Relaxed structures from a DFT study of the aqueous equilibrium [Fe(CN)3(H2O)3]⁻ + CN⁻ ⇌ [Fe(CN)4(H2O)2]²⁻ + H2O; ligand, in any protonation state: cyanide

They can include metastable forms and fragments. Learned potentials proposed many of the starting structures.

A dissolved species (4 C, 1 Fe and 4 N atoms, charge -2, quintet), relaxed in B3LYP-D4 in a continuum of water:
9
pbc="F F F"
Fe 0.002 -0.002 0.002
C -1.833 -0.965 -0.185
N -2.864 -1.505 -0.311
C 1.511 -1.185 -0.804
N 2.355 -1.864 -1.248
C 0.37 0.342 2.02
N 0.594 0.546 3.151
C -0.046 1.805 -1.027
N -0.09 2.828 -1.596

A dissolved species (4 C, 1 Fe, 4 H, 4 N and 2 O atoms, charge -2, singlet), relaxed in B3LYP-D4 in a continuum of water:
15
pbc="F F F"
Fe -0.175 -0.22 0.011
C -0.866 0.325 -1.737
N -1.271 0.672 -2.785
C 0.563 -0.641 1.775
N 1.015 -0.874 2.835
C 0.502 -1.846 -0.711
N 0.937 -2.843 -1.161
C -1.84 -1.027 0.467
N -2.871 -1.52 0.751
O -0.824 1.66 0.793
O 1.628 0.813 -0.441
H -0.794 2.351 0.112
H -0.226 1.974 1.49
H 2.393 0.4 -0.01
H 1.829 0.775 -1.389

A dissolved species (4 C, 1 Fe, 4 H, 4 N and 2 O atoms, charge -2, singlet), relaxed in B3LYP-D4 in a continuum of water:
15
pbc="F F F"
Fe 0.262 0.039 -0.095
C 0.848 -1.497 0.967
N 1.181 -2.425 1.608
C 1.657 -0.249 -1.36
N 2.516 -0.43 -2.145
C 1.339 1.22 0.939
N 1.988 1.952 1.593
C -0.445 1.529 -1.149
N -0.892 2.415 -1.78
O -1.382 0.262 1.237
O -1.042 -1.269 -1.169
H -1.682 1.184 1.279
H -1.131 0.043 2.148
H -1.833 -0.8 -1.478
H -1.381 -1.973 -0.594

A dissolved species (4 C, 1 Fe, 4 H, 4 N and 2 O atoms, charge -2, singlet), relaxed in B3LYP-D4 in a continuum of water:
15
pbc="F F F"
Fe 0.327 0.11 -0.034
C 0.884 -1.381 1.105
N 1.197 -2.284 1.79
C 1.727 -0.256 -1.273
N 2.585 -0.489 -2.044
C 1.423 1.324 0.944
N 2.091 2.075 1.556
C -0.354 1.558 -1.16
N -0.787 2.418 -1.835
O -1.309 0.449 1.295
O -0.989 -1.228 -1.052
H -1.606 -0.37 1.723
H -2.089 0.781 0.823
H -1.788 -0.777 -1.369
H -1.314 -1.93 -0.468

A dissolved species (4 C, 1 Fe and 4 N atoms, charge -2, singlet), relaxed in B3LYP-D4 in a continuum of water:
9
pbc="F F F"
Fe -0.496 0.338 -0.044
C 0.839 0.245 1.266
N 1.668 0.201 2.097
C 0.225 -0.974 -1.17
N 0.665 -1.792 -1.888
C -1.666 -0.911 0.877
N -2.409 -1.635 1.426
C 0.353 1.808 -0.994
N 0.82 2.719 -1.569

A dissolved species (4 C, 1 Fe, 4 H, 4 N and 2 O atoms, charge -2, singlet), relaxed in B3LYP-D4 in a continuum of water:
15
pbc="F F F"
Fe -0.16 0.062 -0.301
C 0.014 1.969 0.101
N 0.131 3.109 0.364
C -0.273 -1.872 -0.586
N -0.329 -3.036 -0.738
C 0.442 0.333 -2.088
N 0.827 0.499 -3.188
C -1.981 0.291 -0.814
N -3.109 0.433 -1.12
O 1.846 -0.207 0.379
O -0.728 -0.26 1.732
H 1.977 -1.063 0.815
H -0.342 0.402 2.327
H 2.094 0.453 1.046
H -0.412 -1.114 2.069

A dissolved species with 12 outer waters (4 C, 1 Fe, 28 H, 4 N and 14 O atoms, charge -2, singlet), relaxed in B3LYP-D4 in a continuum of water:
51
pbc="F F F"
Fe -0.281 -0.781 0.124
C -1.026 -0.805 -1.667
N -1.492 -0.807 -2.747
C 0.471 -0.742 1.914
N 0.92 -0.739 3
C 0.324 -2.562 -0.085
N 0.763 -3.644 -0.228
C -1.951 -1.347 0.821
N -3.002 -1.667 1.242
O -0.869 1.239 0.283
O 1.563 -0.018 -0.605
H -0.673 1.767 -0.528
H -0.458 1.758 1.024
H 2.248 -0.727 -0.651
H 1.526 0.373 -1.52
O 0.239 1.505 4.608
H 0.505 0.664 4.169
H 0.98 1.726 5.192
O -5.298 -0.153 0.919
H -5.634 0.108 1.79
H -4.547 -0.772 1.11
O -0.568 2.747 -2.015
H -0.582 3.709 -1.91
H -1.452 2.496 -2.393
O 0.358 2.797 2.124
H 0.317 2.414 3.029
H 1.254 2.559 1.785
O 1.521 1.244 -2.986
H 0.803 1.867 -2.726
H 1.128 0.714 -3.716
O -3.601 1.825 -0.127
H -2.699 1.554 0.156
H -4.212 1.149 0.245
O -2.97 1.735 -2.806
H -2.587 0.839 -2.907
H -3.317 1.738 -1.879
O 2.699 1.968 0.924
H 2.309 1.233 0.388
H 3.308 1.531 1.538
O 0.197 -0.298 -4.927
H -0.496 -0.515 -4.257
H -0.25 0.268 -5.575
O 2.838 -1.279 4.985
H 2.175 -1.086 4.279
H 3.652 -0.854 4.677
O 1.842 -6.189 -0.533
H 2.796 -6.089 -0.401
H 1.475 -5.276 -0.419
O 3.361 -2.115 -0.644
H 3.739 -2.272 -1.523
H 2.654 -2.785 -0.552

A dissolved species with 12 outer waters (4 C, 1 Fe, 28 H, 4 N and 14 O atoms, charge -2, singlet), relaxed in B3LYP-D4 in a continuum of water:
51
pbc="F F F"
Fe 0.364 0.627 0.465
C -0.299 1.423 -1.184
N -0.688 1.905 -2.181
C 1.066 -0.113 2.118
N 1.471 -0.518 3.143
C 1.186 -0.762 -0.525
N 1.668 -1.65 -1.126
C -1.223 -0.374 0.619
N -2.236 -0.972 0.677
O -0.507 2.216 1.569
O 2.07 1.877 0.287
H -0.044 3.053 1.332
H -0.413 2.113 2.547
H 2.649 1.805 1.061
H 1.774 2.815 0.274
O -1.509 4.54 -1.097
H -1.244 3.787 -1.661
H -2.136 4.115 -0.46
O -4.272 0.835 -0.268
H -3.644 0.153 0.062
H -5.106 0.646 0.188
O -3.011 3.124 0.758
H -2.182 2.732 1.115
H -3.495 2.36 0.371
O 0.231 -4.154 -0.392
H 0.654 -3.292 -0.582
H -0.734 -3.96 -0.31
O 5.295 -4.147 -2.3
H 4.381 -3.878 -2.571
H 5.821 -4.079 -3.11
O 1.003 -5.56 -2.591
H 0.631 -5.099 -1.795
H 0.277 -5.581 -3.232
O 2.76 -3.41 -3.022
H 2.166 -4.193 -2.958
H 2.395 -2.774 -2.358
O -2.485 -3.65 -0.097
H -2.936 -3.662 -0.955
H -2.49 -2.699 0.177
O 0.769 4.334 0.401
H 1.006 5.154 0.86
H -0.024 4.54 -0.16
O 2.336 -1.423 5.639
H 2.041 -1.084 4.758
H 2.589 -0.63 6.135
O -1.663 2.904 -4.608
H -1.324 2.556 -3.747
H -2.157 3.702 -4.37
O -0.162 1.818 4.262
H 0.358 1 4.139
H -0.977 1.53 4.702

A dissolved species with 12 outer waters (4 C, 1 Fe, 24 H, 4 N and 12 O atoms, charge -2, quintet), relaxed in B3LYP-D4 in a continuum of water:
45
pbc="F F F"
Fe -0.945 -0.952 0.802
C -2.905 -1.626 0.665
N -4.008 -2.001 0.57
C 0.38 -2.434 0.181
N 1.146 -3.248 -0.161
C -0.532 -0.432 2.771
N -0.277 -0.134 3.872
C -0.652 0.683 -0.451
N -0.467 1.598 -1.154
O 2.728 -5.454 -0.939
H 2.156 -4.709 -0.635
H 2.77 -6.064 -0.187
O -1.938 5.896 -1.919
H -1.522 5.095 -2.325
H -1.494 5.997 -1.065
O 1.834 4.069 -3.821
H 2.175 4.931 -3.538
H 2.125 3.433 -3.116
O 0.341 0.581 6.5
H -0.296 0.128 7.073
H 0.102 0.306 5.58
O 5.091 -4.165 -1.447
H 4.278 -4.71 -1.296
H 5.28 -4.252 -2.394
O 0.127 3.327 6.758
H 0.217 2.348 6.666
H 1.037 3.658 6.746
O 2.383 2.265 -1.857
H 2.768 1.424 -2.208
H 1.476 2.032 -1.583
O 3.515 -0.031 -2.838
H 3.597 -0.712 -2.121
H 2.959 -0.443 -3.516
O -6.674 -2.808 0.349
H -5.726 -2.543 0.454
H -6.927 -3.175 1.21
O -8.199 -0.601 -0.326
H -7.81 0.156 0.136
H -7.642 -1.37 -0.056
O -0.84 3.682 -3.109
H -0.722 2.973 -2.438
H 0.077 3.882 -3.411
O 3.784 -1.812 -0.802
H 2.915 -2.181 -0.561
H 4.314 -2.603 -1.062

A dissolved species with 12 outer waters (4 C, 1 Fe, 24 H, 4 N and 12 O atoms, charge -2, quintet), relaxed in B3LYP-D4 in a continuum of water:
45
pbc="F F F"
Fe 1.109 0.997 -0.69
C -0.463 0.258 0.456
N -1.362 -0.172 1.068
C 2.066 -0.572 -1.66
N 2.603 -1.465 -2.188
C 2.458 1.978 0.553
N 3.235 2.53 1.231
C 0.371 2.321 -2.113
N -0.05 3.072 -2.903
O -3.082 -4.264 0.743
H -2.939 -4.075 1.705
H -3.872 -4.824 0.712
O -3.133 -0.878 3.185
H -4.015 -0.861 2.742
H -2.504 -0.61 2.474
O 3.834 -3.638 -3.443
H 3.123 -4.187 -3.806
H 3.375 -2.877 -3.006
O -3.613 -1.734 -0.229
H -2.861 -1.211 0.108
H -3.421 -2.656 0.072
O 5.739 2.018 2.64
H 6.436 2.399 2.085
H 4.91 2.21 2.155
O 5.367 -5.057 -1.631
H 4.83 -4.549 -2.284
H 6.283 -4.943 -1.926
O 0.576 4.754 -7.087
H 1.065 5.59 -7.082
H 0.009 4.792 -6.28
O -2.59 -3.56 3.346
H -2.801 -2.591 3.352
H -3.189 -3.953 3.999
O -5.44 -0.911 1.645
H -4.875 -1.237 0.898
H -6.031 -1.65 1.856
O -2.963 0.872 5.316
H -3.636 0.585 5.95
H -3.049 0.243 4.56
O 3.863 5.098 2.44
H 4.63 4.936 3.01
H 3.667 4.222 2.046
O -1.023 4.84 -4.834
H -0.706 4.202 -4.147
H -1.929 4.563 -5.037
